Relaxed structures from a DFT study of an O vacancy holding one H in amorphous In-Ga-Zn oxide (In:Ga:Zn = 2:3:1)

They can include metastable forms and reference structures, such as a clean host or a free molecule. Learned potentials proposed many of the starting structures, and made any amorphous part.

A periodic cell (Ga36HIn24O101Zn12, charge +1), relaxed in r2SCAN:
174
Lattice="12.983 0 0 0 12.983 0 0 0 12.983" pbc="T T T"
O 10.478 5.481 0.019
O 8.713 10.234 0.045
Ga 8.97 4.392 0.101
O 2.898 11.72 0.065
O 0.194 4.18 0.193
Ga 4.801 12.142 0.211
In 2.028 9.844 0.262
O 5.362 9.996 0.536
Ga 9.89 8.976 0.626
Ga 5.061 3.476 0.651
In 7.604 1.094 0.765
Ga 6.262 6.227 0.819
O 0.251 12.663 0.897
O 6.471 12.369 0.986
Ga 12.006 5.352 1.081
Zn 7.207 10.59 1.051
O 12.692 7.114 1.194
Zn 1.774 3.564 1.29
O 4.176 0.53 1.402
O 8.724 3.057 1.363
O 11.623 2.314 1.47
O 3.106 8.725 1.645
O 11.275 9.78 1.592
In 2.168 12.975 1.61
O 3.656 3.506 1.798
O 6.01 4.672 1.838
Ga 4.895 8.791 1.944
O 9.281 0.243 1.977
In 2.081 6.856 1.994
O 6.315 7.61 1.961
O 9.21 8.028 2.043
O 0.755 10.044 2.027
Zn 12.162 11.485 2.012
Ga 10.043 1.945 2.179
O 1.573 1.846 2.338
Ga 12.356 8.505 2.447
O 1.35 4.989 2.536
O 6.672 1.825 2.644
Ga 12.743 1.685 2.745
Ga 5.269 0.727 2.849
O 11.467 5.172 2.833
O 7.823 10.597 2.962
In 7.682 3.551 3.298
O 3.75 6.613 3.28
Ga 9.085 11.989 3.328
O 12.203 0.051 3.397
In 4.45 4.685 3.401
O 2.464 11.864 3.443
O 0.879 7.901 3.493
Ga 9.428 9.139 3.494
O 8.404 5.449 3.554
Zn 7.234 6.999 3.56
Ga 1.632 10.16 3.637
Ga 0.012 4.636 3.72
O 5.189 9.309 3.698
O 9.58 2.477 3.872
O 5.369 12.145 3.88
O 11.172 8.21 4.003
O 10.256 10.731 3.974
In 10.186 6.303 4.104
Ga 6.358 10.635 4.109
Zn 2.148 2.369 4.214
O 0.037 2.89 4.171
O 4.083 1.284 4.295
O 6.068 3.94 4.727
O 8.453 8.105 4.738
Ga 3.683 12.438 4.702
O 0.281 10.756 4.846
O 8.473 12.895 4.811
O 3.282 3.84 4.965
In 4.17 7.889 4.956
O 2.537 9.283 4.995
O 5.954 6.657 5.073
O 0.494 5.612 5.22
Ga 9.658 1.274 5.256
Ga 1.05 7.441 5.263
Zn 11.566 9.855 5.328
In 12.96 12.818 5.356
O 1.536 1.183 5.692
O 10.874 5.202 5.75
O 6.944 10.565 5.843
In 5.236 2.294 5.857
O 11.079 0.444 6.088
O 2.617 6.866 6.142
Ga 2.796 5.034 6.28
Ga 6.256 5.225 6.339
Ga 7.527 12.24 6.332
O 8.942 2.472 6.447
In 7.105 8.28 6.38
O 0.071 8.538 6.402
O 3.487 11.761 6.372
O 6.454 0.746 6.601
Ga 10.086 3.866 6.731
Ga 12.674 4.781 6.679
In 1.628 10.244 6.668
O 5.023 8.544 6.835
O 10.705 10.611 6.978
Ga 1.895 2.168 7.192
O 11.818 3.215 7.167
O 1.557 4.015 7.215
O 3.741 1.741 7.299
O 6.309 3.491 7.336
O 4.411 5.356 7.265
O 0.58 11.905 7.256
O 7.345 6.391 7.354
Ga 10.632 12.381 7.585
O 8.763 12.645 7.679
Ga 3.946 12.931 7.799
Ga 12.258 7.84 7.936
O 10.429 7.867 7.901
Zn 4.608 10.175 7.91
O 12.824 6.092 7.982
In 7.827 1.669 8.058
O 7.99 9.152 8.113
O 9.492 4.627 8.218
O 2.761 9.365 8.198
Ga 9.791 9.578 8.185
Zn 9.121 6.476 8.253
In 4.036 7.366 8.37
O 5.362 11.884 8.394
O 11.814 0.106 8.864
O 1.164 1.716 8.868
In 5.054 4.095 8.928
Ga 0.824 12.662 8.916
In 11.766 2.193 8.982
O 2.744 12.55 9.116
O 12.804 9.034 9.217
O 9.614 1.999 9.348
O 5.244 9.034 9.485
O 6.768 1.089 9.747
Ga 7.093 9.368 9.681
In 0.626 5.417 9.765
O 2.348 6.976 9.779
O 10.044 10.319 9.815
Zn 8.821 4.061 9.86
O 4.94 6.053 9.862
In 1.755 9 10.023
Ga 6.106 12.389 10.016
O 4.165 2.556 10.063
O 12.405 3.738 10.206
O 6.814 4.099 10.175
Ga 2.333 2.478 10.34
O 9.078 6.182 10.325
O 7.303 11.055 10.424
O 2.213 4.34 10.524
O 0.832 11.736 10.562
In 6.936 6.168 10.826
Zn 6.003 2.366 10.947
O 12.288 6.528 10.933
In 11.77 9.771 10.936
Zn 2.969 11.772 10.902
O 7.13 8.239 11.135
Ga 9.699 1.681 11.184
In 3.431 5.856 11.439
Ga 10.501 6.578 11.431
O 3.218 9.678 11.382
In 9.159 11.438 11.422
O 4.84 12.352 11.356
O 11.539 1.579 11.5
O 9.2 3.37 11.618
O 1.278 1.815 11.728
In 5.139 8.874 11.688
Ga 12.762 2.983 11.859
O 0.6 9.141 11.895
In 12.726 12.877 11.929
O 8.692 0.433 12.01
O 10.591 8.316 12.04
O 11.193 11.477 11.976
H 4.477 4.317 12.337
Zn 0.388 7.244 12.341
O 5.09 6.869 12.482
O 6.133 2.276 12.818
O 7.62 5.595 12.773
O 2.14 6.595 12.867

A periodic cell (Ga36HIn24O101Zn12, charge +1), relaxed in HSE06:
174
Lattice="12.983 0 0 0 12.983 0 0 0 12.983" pbc="T T T"
O 10.467 5.48 0.028
O 8.742 10.259 0.048
Ga 8.964 4.389 0.106
O 2.919 11.714 0.085
O 0.175 4.153 0.209
Ga 4.801 12.171 0.197
In 2.044 9.849 0.261
O 5.378 9.956 0.528
Ga 9.912 9.001 0.632
Ga 5.067 3.465 0.656
In 7.599 1.081 0.756
Ga 6.253 6.218 0.819
O 6.479 12.355 0.921
O 0.281 12.658 0.876
Zn 7.206 10.573 1.032
Ga 11.999 5.341 1.077
O 12.679 7.099 1.195
Zn 1.779 3.562 1.299
O 4.183 0.533 1.413
O 8.719 3.057 1.368
O 11.602 2.283 1.502
O 3.118 8.684 1.588
O 11.312 9.772 1.601
In 2.18 12.975 1.615
O 3.666 3.509 1.803
O 6.005 4.666 1.833
Ga 4.896 8.769 1.936
O 9.262 0.241 1.996
In 2.088 6.85 1.99
O 6.303 7.581 1.975
O 9.199 8.056 2.022
O 0.796 10.051 2.027
Zn 12.21 11.478 2.008
Ga 10.019 1.94 2.2
O 1.578 1.838 2.336
O 1.35 4.995 2.534
Ga 12.345 8.476 2.455
O 6.677 1.813 2.628
Ga 12.751 1.673 2.748
O 11.47 5.152 2.828
Ga 5.261 0.747 2.864
O 7.789 10.608 2.955
In 7.664 3.552 3.286
O 3.753 6.61 3.265
Ga 9.062 11.97 3.328
O 12.253 0.032 3.396
In 4.449 4.688 3.401
O 0.868 7.894 3.482
Ga 9.401 9.108 3.502
O 2.452 11.897 3.459
O 8.405 5.442 3.559
Zn 7.215 6.979 3.582
Ga 1.625 10.194 3.649
Ga 0.018 4.625 3.71
O 5.168 9.303 3.687
O 9.544 2.471 3.888
O 5.356 12.148 3.869
O 11.141 8.165 3.998
O 10.218 10.698 3.974
In 10.195 6.251 4.105
Ga 6.333 10.632 4.101
Zn 2.154 2.376 4.216
O 0.048 2.885 4.161
O 4.107 1.294 4.319
O 6.06 3.924 4.699
O 8.393 8.126 4.741
Ga 3.686 12.451 4.708
O 8.483 12.881 4.818
In 4.146 7.891 4.946
O 0.265 10.752 4.852
O 3.277 3.865 4.961
O 2.536 9.311 4.986
O 5.911 6.641 5.073
O 0.426 5.618 5.212
Ga 1.01 7.424 5.245
Ga 9.65 1.268 5.265
Zn 11.543 9.861 5.318
In 12.978 12.817 5.356
O 1.534 1.189 5.692
O 10.84 5.189 5.771
O 6.915 10.582 5.836
In 5.267 2.302 5.873
O 11.087 0.426 6.061
O 2.588 6.861 6.072
Ga 2.799 5.048 6.283
Ga 6.231 5.256 6.345
Ga 7.528 12.24 6.325
In 7.084 8.303 6.388
O 0.065 8.529 6.401
O 3.5 11.768 6.37
O 8.962 2.44 6.494
O 6.499 0.772 6.62
Ga 12.662 4.781 6.687
In 1.616 10.222 6.664
Ga 10.072 3.859 6.764
O 5.007 8.541 6.83
O 10.716 10.6 6.994
Ga 1.912 2.178 7.18
O 11.806 3.226 7.192
O 1.55 4.018 7.184
O 0.601 11.896 7.248
O 3.751 1.737 7.279
O 6.262 3.564 7.307
O 4.37 5.413 7.3
O 7.334 6.424 7.339
Ga 10.66 12.374 7.564
O 8.786 12.612 7.669
Ga 3.945 12.935 7.791
Ga 12.254 7.84 7.939
O 10.428 7.871 7.918
Zn 4.592 10.187 7.896
O 12.824 6.091 7.993
In 7.894 1.591 8.098
O 7.983 9.168 8.114
O 9.456 4.63 8.229
O 2.747 9.37 8.198
Ga 9.785 9.578 8.197
Zn 9.105 6.481 8.256
In 4.057 7.388 8.399
O 5.361 11.896 8.393
O 11.839 0.118 8.831
O 1.189 1.727 8.854
In 5.065 4.139 8.929
Ga 0.844 12.671 8.902
In 11.785 2.19 8.984
O 2.752 12.558 9.104
O 12.809 9.012 9.237
O 9.645 1.987 9.371
O 5.237 9.051 9.482
Ga 7.083 9.384 9.681
O 6.781 1.086 9.757
In 0.615 5.427 9.775
O 2.366 6.992 9.787
O 10.04 10.3 9.83
Zn 8.817 4.071 9.883
O 4.952 6.072 9.882
O 4.173 2.604 10.038
In 1.761 8.997 10.025
Ga 6.1 12.392 10.015
O 12.428 3.725 10.201
O 6.812 4.12 10.176
Ga 2.345 2.507 10.321
O 9.075 6.192 10.342
O 7.31 11.068 10.42
O 2.213 4.366 10.502
O 0.852 11.774 10.559
In 6.938 6.175 10.844
Zn 5.998 2.384 10.936
In 11.767 9.748 10.939
Zn 2.966 11.782 10.897
O 12.287 6.51 10.958
O 7.104 8.243 11.12
Ga 9.736 1.686 11.207
O 4.83 12.373 11.345
In 3.428 5.859 11.44
Ga 10.498 6.579 11.447
O 3.219 9.682 11.375
In 9.167 11.441 11.421
O 11.574 1.572 11.506
O 9.22 3.368 11.628
O 1.319 1.842 11.715
In 5.126 8.862 11.688
Ga 12.797 2.977 11.85
O 0.615 9.149 11.894
O 11.208 11.466 11.944
In 12.728 12.861 11.928
O 8.732 0.434 12.023
O 10.603 8.315 12.053
H 4.482 4.313 12.336
Zn 0.394 7.255 12.353
O 5.088 6.864 12.481
O 6.136 2.271 12.811
O 7.612 5.586 12.776
O 2.13 6.553 12.871

A periodic cell (Ga36In24O102Zn12), relaxed in r2SCAN:
174
Lattice="12.983 0 0 0 12.983 0 0 0 12.983" pbc="T T T"
O 8.645 10.228 0.026
O 0.25 4.261 0.092
Ga 9.006 4.363 0.1
O 2.969 11.762 0.053
Ga 4.758 12.44 0.068
In 2.1 9.828 0.241
Ga 9.838 8.99 0.607
O 5.345 9.674 0.621
In 7.608 1.046 0.74
O 6.441 12.299 0.723
O 0.275 12.628 0.809
Ga 6.287 6.083 0.869
Ga 4.9 3.162 0.981
Ga 12.039 5.353 0.993
Zn 7.066 10.472 0.994
Zn 2.014 3.632 1.201
O 12.676 7.138 1.173
O 8.751 3.016 1.345
O 4.195 0.748 1.353
O 11.644 2.323 1.398
In 2.164 0.01 1.553
O 11.176 9.829 1.612
O 5.988 4.546 1.846
O 9.296 0.201 1.929
O 3.021 8.967 1.921
O 0.679 10.028 1.917
Zn 12.171 11.499 1.948
In 2.042 6.962 1.992
O 6.343 7.448 2.024
O 9.192 8.006 2.015
Ga 10.088 1.89 2.127
Ga 4.84 8.549 2.076
O 1.593 1.892 2.16
O 1.454 5.028 2.448
Ga 12.299 8.549 2.401
O 3.794 3.296 2.456
O 6.73 1.705 2.632
Ga 12.8 1.735 2.669
O 11.521 5.119 2.746
Ga 5.24 0.751 2.898
O 7.764 10.627 2.889
O 3.831 6.764 3.093
O 12.206 0.096 3.294
In 7.73 3.47 3.292
Ga 9.052 11.961 3.29
O 2.408 11.862 3.356
O 8.42 5.408 3.54
O 0.831 7.959 3.48
Ga 9.378 9.1 3.478
Ga 1.688 10.059 3.482
Ga 0.101 4.624 3.605
In 4.639 4.858 3.592
Zn 7.205 6.922 3.65
O 5.245 12.055 3.727
O 9.649 2.44 3.825
O 5.315 9.155 3.784
Zn 2.401 2.433 4.003
In 10.236 6.231 4.004
O 11.122 8.175 3.962
O 10.162 10.692 4.015
O 0.155 2.904 4.096
Ga 6.324 10.628 4.057
O 4.12 1.226 4.349
O 8.318 8.151 4.724
O 0.272 10.707 4.698
Ga 3.594 12.408 4.658
O 6.249 3.808 4.782
O 8.454 12.912 4.759
O 2.572 9.319 4.945
O 5.701 6.347 4.971
In 4.119 7.876 4.994
O 3.455 3.853 5.127
O 0.335 5.634 5.127
Ga 9.689 1.249 5.217
Ga 0.95 7.402 5.226
In 0.02 12.784 5.227
Zn 11.56 9.876 5.288
O 1.628 1.129 5.472
O 10.774 5.256 5.762
O 6.891 10.641 5.81
In 5.173 2.335 5.918
O 11.109 0.398 6.02
O 2.543 6.801 5.993
O 3.465 11.721 6.326
Ga 7.503 12.304 6.29
O 8.921 2.442 6.383
Ga 2.798 5.014 6.388
Ga 6.309 5.184 6.36
O 0.033 8.537 6.368
In 7.088 8.456 6.392
O 6.45 0.805 6.609
Ga 12.616 4.775 6.622
In 1.614 10.224 6.582
Ga 9.994 3.889 6.697
O 5.018 8.531 6.833
O 10.647 10.564 6.947
Ga 1.806 2.101 7.046
O 11.699 3.265 7.144
O 1.45 3.971 7.113
O 0.452 11.807 7.14
O 7.311 6.505 7.215
O 3.657 1.723 7.321
O 6.203 3.571 7.399
O 4.287 5.452 7.45
Ga 10.617 12.342 7.514
O 8.754 12.656 7.626
Ga 3.856 12.916 7.758
O 12.825 6.099 7.931
Ga 12.233 7.844 7.915
O 10.398 7.858 7.905
Zn 4.548 10.201 7.902
In 7.868 1.685 8.046
O 9.15 4.611 8.084
O 7.952 9.209 8.147
O 2.734 9.341 8.146
Zn 9.068 6.489 8.177
Ga 9.769 9.57 8.203
O 5.32 11.926 8.359
O 0.844 1.481 8.468
In 4.049 7.403 8.467
Ga 0.714 12.601 8.793
In 11.831 2.119 8.89
O 11.664 12.955 8.9
In 5.021 4.191 9.038
O 2.635 12.364 8.973
O 12.757 9.051 9.193
O 9.665 2.058 9.309
O 5.212 9.072 9.494
In 0.656 5.425 9.715
Ga 7.047 9.428 9.715
O 6.846 1.142 9.762
O 2.32 7.052 9.808
Zn 8.873 4.089 9.852
O 9.95 10.259 9.859
O 4.962 6.14 9.988
In 1.724 9.07 9.994
Ga 6.062 12.484 9.959
O 12.477 3.723 10.114
O 4.351 2.627 10.232
O 6.861 4.172 10.195
O 9.119 6.192 10.28
O 2.345 4.49 10.443
O 7.215 11.123 10.446
O 0.783 11.75 10.509
Zn 2.899 11.825 10.825
In 6.986 6.19 10.874
O 12.316 6.532 10.914
In 11.732 9.801 10.915
Zn 6.188 2.46 11.018
Ga 9.772 1.696 11.134
O 7.107 8.261 11.142
Ga 2.849 2.886 11.229
O 4.717 12.581 11.224
O 11.621 1.603 11.433
Ga 10.523 6.588 11.406
O 3.23 9.713 11.364
In 9.094 11.459 11.43
O 9.236 3.369 11.596
In 3.386 5.932 11.562
In 5.106 8.784 11.73
O 1.405 1.913 11.792
Ga 12.854 3.014 11.782
O 0.584 9.252 11.859
In 12.677 12.849 11.878
O 8.747 0.479 11.989
O 11.13 11.484 11.975
O 10.614 8.315 12.055
Zn 0.337 7.367 12.314
O 5.095 6.741 12.561
O 3.518 3.834 12.791
O 7.679 5.589 12.795
O 6.112 2.298 12.892
O 2.192 7.032 12.872
O 10.488 5.482 12.962

A periodic cell (Ga36HIn24O101Zn12, net moment 1 μB), relaxed in r2SCAN:
174
Lattice="12.983 0 0 0 12.983 0 0 0 12.983" pbc="T T T"
H 4.776 4.885 0.04
O 10.361 5.507 0
O 2.858 11.639 0.008
Ga 8.857 4.399 0.098
O 0.165 4.237 0.191
In 2.092 9.654 0.207
Ga 4.791 12.004 0.267
Ga 9.847 9.028 0.551
O 5.322 10.026 0.597
In 7.658 1.03 0.72
Ga 5.902 5.932 0.699
O 0.225 12.694 0.866
Ga 11.904 5.335 1.031
Zn 7.171 10.553 1.099
O 6.452 12.379 1.138
O 12.537 7.106 1.2
Ga 5.402 3.042 1.333
Zn 2.009 3.553 1.262
O 4.176 0.468 1.376
O 11.671 2.283 1.419
O 8.76 3.039 1.377
In 2.164 12.905 1.546
O 6.305 7.407 1.735
O 11.131 9.817 1.656
O 0.667 9.983 1.913
O 9.282 0.253 1.978
In 2.056 6.904 2.028
O 9.14 8.1 1.986
Ga 4.854 8.515 1.983
O 3.068 9.045 1.974
Zn 12.173 11.468 1.959
O 3.828 3.478 2.118
O 6.251 4.587 2.105
O 1.653 1.825 2.237
Ga 10.108 1.932 2.161
Ga 12.321 8.547 2.398
O 6.5 1.879 2.515
O 1.487 4.971 2.526
Ga 12.831 1.633 2.659
Ga 5.332 0.493 2.819
O 11.481 5.053 2.802
O 3.917 6.757 2.948
Zn 7.667 7.089 2.986
O 7.846 10.612 2.961
O 12.186 0.033 3.32
In 7.834 3.572 3.33
Ga 9.1 11.987 3.329
Ga 1.79 10.007 3.428
O 2.437 11.824 3.378
O 0.855 7.921 3.458
Ga 9.482 9.169 3.473
Ga 0.083 4.527 3.604
In 4.657 4.851 3.597
O 8.559 5.497 3.592
O 5.439 9.028 3.713
O 9.663 2.45 3.87
O 5.285 11.97 3.884
O 11.155 8.182 3.972
O 10.256 10.755 4.036
Zn 2.368 2.317 4.08
O 0.148 2.81 4.11
Ga 6.364 10.526 4.091
In 10.365 6.213 4.207
O 4.17 1.188 4.277
O 8.355 8.164 4.599
O 0.333 10.632 4.697
Ga 3.57 12.424 4.714
O 6.412 3.701 4.835
O 8.417 12.931 4.759
In 4.148 7.813 4.932
O 2.675 9.31 4.913
O 3.49 3.75 5.074
O 0.117 5.607 5.107
O 5.407 6.115 5.145
Ga 9.684 1.234 5.249
Ga 0.906 7.293 5.176
In 0.003 12.689 5.235
Zn 11.627 9.829 5.309
O 1.664 0.978 5.466
O 2.527 6.652 5.738
In 5.163 2.286 5.914
O 6.902 10.587 5.851
O 11.096 0.343 6.018
O 10.708 5.258 5.991
Ga 6.49 5.064 6.23
Ga 2.789 4.927 6.342
In 7.135 8.356 6.272
Ga 7.474 12.278 6.282
O 8.902 2.376 6.445
O 0.076 8.449 6.353
O 3.471 11.689 6.388
In 1.643 10.151 6.53
O 6.459 0.791 6.655
Ga 12.609 4.699 6.679
Ga 9.963 3.807 6.825
O 5.065 8.472 6.782
O 1.388 3.838 6.921
O 10.679 10.509 6.921
Ga 1.777 2.001 7.029
O 7.452 6.422 7.021
O 11.667 3.203 7.227
O 0.487 11.731 7.15
O 3.622 1.656 7.327
O 5.964 3.671 7.379
Ga 10.601 12.28 7.507
O 8.74 12.575 7.626
O 3.739 5.434 7.813
Zn 4.621 10.197 7.753
Ga 12.307 7.745 7.915
O 10.475 7.763 7.88
Ga 3.797 12.877 7.853
O 12.94 6.016 7.976
In 7.889 1.56 8.117
O 9.002 4.524 8.132
Zn 9.128 6.412 8.105
O 8.038 9.062 8.058
O 2.77 9.29 8.107
Ga 9.841 9.473 8.165
O 5.286 11.929 8.411
O 0.819 1.401 8.454
In 4.023 7.445 8.464
Ga 0.67 12.525 8.809
O 11.627 12.912 8.888
In 11.836 2.063 8.969
In 4.925 4.272 9.091
O 12.766 9.018 9.137
O 2.605 12.363 9.134
O 9.639 2.012 9.345
O 5.271 9.152 9.407
Ga 7.119 9.413 9.582
O 6.749 1.14 9.797
In 0.71 5.426 9.839
O 10.013 10.257 9.786
Zn 8.78 4.067 9.908
O 2.263 7.088 9.87
In 1.701 9.131 9.949
O 4.995 6.261 10.022
Ga 6.08 12.431 10.001
O 12.563 3.685 10.138
O 6.788 4.21 10.19
O 9.109 6.186 10.261
O 7.328 11.109 10.304
O 4.232 2.74 10.368
O 0.583 11.604 10.463
In 7.008 6.265 10.831
In 11.807 9.931 10.837
Zn 3.002 11.75 10.911
Zn 6.109 2.514 11.014
O 2.267 4.618 11.026
O 12.263 6.474 10.952
O 7.172 8.336 11.079
Ga 9.726 1.682 11.168
O 3.221 9.691 11.297
O 11.568 1.601 11.434
Ga 10.479 6.614 11.411
In 9.133 11.429 11.361
O 4.903 12.234 11.405
Ga 2.769 2.872 11.452
O 9.157 3.346 11.636
In 3.369 6.302 11.567
In 5.224 9.084 11.639
O 1.274 1.82 11.798
O 0.548 9.238 11.822
Ga 12.787 3.016 11.853
In 12.709 12.871 11.898
O 8.702 0.425 11.969
O 10.634 8.356 12.018
O 11.118 11.518 12.004
Zn 0.17 7.412 12.355
O 4.867 7.274 12.614
O 7.497 5.588 12.771
O 6.235 2.342 12.873
O 2.057 7.243 12.964
O 8.626 10.254 12.973

A periodic cell (Ga36HIn24O101Zn12, net moment 1 μB), relaxed in HSE06:
174
Lattice="12.983 0 0 0 12.983 0 0 0 12.983" pbc="T T T"
O 10.288 5.554 0.011
O 2.877 11.609 0.023
O 0.06 4.27 0.125
Ga 8.822 4.405 0.098
H 4.709 4.872 0.165
In 2.081 9.641 0.204
Ga 4.801 12.002 0.252
Ga 9.865 9.053 0.547
O 5.331 10.001 0.585
In 7.666 1.018 0.717
Ga 5.864 5.932 0.73
O 0.262 12.657 0.843
Ga 11.855 5.347 0.997
O 6.477 12.363 1.032
Zn 7.192 10.556 1.072
O 12.483 7.112 1.173
Zn 2.15 3.486 1.278
O 4.189 0.422 1.403
O 11.672 2.241 1.446
Ga 5.464 3.055 1.362
O 8.764 3.057 1.393
In 2.18 12.863 1.56
O 11.154 9.814 1.654
O 6.256 7.406 1.755
O 0.683 9.961 1.919
O 9.277 0.265 1.996
In 2.087 6.891 2.016
O 9.108 8.148 1.969
Ga 4.87 8.587 1.974
O 3.069 9.01 1.956
Zn 12.201 11.462 1.962
O 6.28 4.595 2.146
O 1.685 1.78 2.234
Ga 10.101 1.943 2.175
O 3.909 3.397 2.22
O 1.514 4.947 2.432
Ga 12.316 8.526 2.389
O 6.528 1.856 2.521
Ga 12.861 1.627 2.659
O 11.517 5.038 2.78
Ga 5.306 0.537 2.858
O 7.827 10.642 2.947
O 3.894 6.711 2.994
Zn 7.669 7.1 2.973
O 12.255 0.018 3.321
Ga 9.087 11.989 3.333
In 7.855 3.598 3.35
O 0.839 7.87 3.429
Ga 1.78 9.994 3.437
O 2.465 11.789 3.387
Ga 9.463 9.159 3.479
Ga 0.138 4.534 3.551
In 4.674 4.837 3.628
O 8.593 5.521 3.583
O 5.387 9.073 3.713
O 9.653 2.454 3.885
O 5.316 11.986 3.881
O 11.124 8.155 3.958
O 10.238 10.742 4.023
Zn 2.373 2.297 4.105
O 0.211 2.826 4.076
Ga 6.378 10.525 4.098
In 10.42 6.163 4.185
O 4.175 1.17 4.325
O 8.26 8.232 4.577
O 0.33 10.624 4.7
Ga 3.608 12.385 4.713
O 8.429 12.93 4.771
O 6.447 3.696 4.864
In 4.148 7.795 4.918
O 2.627 9.251 4.915
O 3.515 3.742 5.105
O 0.144 5.594 5.074
O 5.42 6.115 5.148
Ga 0.928 7.289 5.163
In 0.015 12.681 5.243
Ga 9.678 1.242 5.264
Zn 11.616 9.825 5.297
O 1.643 0.981 5.489
O 2.535 6.639 5.743
O 6.888 10.604 5.862
O 11.097 0.327 5.991
In 5.174 2.295 5.951
O 10.738 5.225 5.964
Ga 6.489 5.074 6.24
O 0.076 8.43 6.341
In 7.125 8.36 6.295
Ga 7.473 12.288 6.282
Ga 2.799 4.923 6.354
O 3.471 11.664 6.382
O 8.931 2.371 6.488
In 1.628 10.129 6.529
O 6.489 0.815 6.671
Ga 12.627 4.693 6.653
Ga 9.989 3.808 6.849
O 5.058 8.462 6.772
O 1.398 3.835 6.916
O 10.677 10.502 6.918
Ga 1.781 2.001 7.041
O 7.464 6.428 7.015
O 0.495 11.716 7.147
O 11.691 3.195 7.216
O 3.622 1.635 7.331
O 5.923 3.712 7.386
Ga 10.611 12.273 7.485
O 8.752 12.562 7.617
O 3.721 5.446 7.83
Zn 4.611 10.193 7.751
Ga 3.781 12.858 7.847
Ga 12.306 7.744 7.907
O 10.476 7.775 7.892
O 12.932 6.012 7.963
In 7.929 1.514 8.147
Zn 9.112 6.437 8.137
O 8.035 9.063 8.071
O 2.758 9.28 8.103
O 9.073 4.551 8.161
Ga 9.839 9.479 8.172
O 5.279 11.936 8.405
O 0.824 1.392 8.457
In 4.007 7.45 8.451
Ga 0.668 12.522 8.803
O 11.632 12.922 8.854
In 11.844 2.059 8.95
In 4.914 4.299 9.105
O 12.768 9.018 9.133
O 2.596 12.333 9.119
O 9.649 2.01 9.354
O 5.265 9.162 9.401
Ga 7.107 9.434 9.587
O 6.741 1.145 9.802
In 0.661 5.43 9.836
O 10.022 10.273 9.781
Zn 8.753 4.101 9.923
O 2.24 7.096 9.855
In 1.694 9.121 9.943
O 4.978 6.283 10.002
Ga 6.068 12.436 9.997
O 12.552 3.677 10.105
O 6.77 4.239 10.196
O 9.057 6.223 10.285
O 7.338 11.133 10.286
O 4.222 2.809 10.414
O 0.577 11.637 10.471
In 11.809 9.943 10.829
In 6.962 6.287 10.864
O 12.227 6.481 10.941
Zn 2.989 11.743 10.912
Zn 6.099 2.531 11.021
O 2.234 4.655 11
O 7.138 8.355 11.079
Ga 9.738 1.704 11.175
O 3.208 9.674 11.294
O 11.573 1.601 11.433
Ga 10.446 6.637 11.415
In 9.138 11.446 11.352
O 4.884 12.229 11.389
Ga 2.753 2.934 11.495
In 3.327 6.325 11.539
O 9.16 3.363 11.639
In 5.196 9.061 11.63
O 1.273 1.854 11.779
Ga 12.778 3.027 11.826
O 0.547 9.246 11.807
In 12.699 12.881 11.904
O 8.731 0.439 11.973
O 10.635 8.377 12.01
O 11.121 11.527 11.98
Zn 0.145 7.423 12.348
O 4.876 7.224 12.553
O 7.436 5.566 12.778
O 6.262 2.356 12.887
O 8.649 10.265 12.95
O 2.044 7.256 12.963
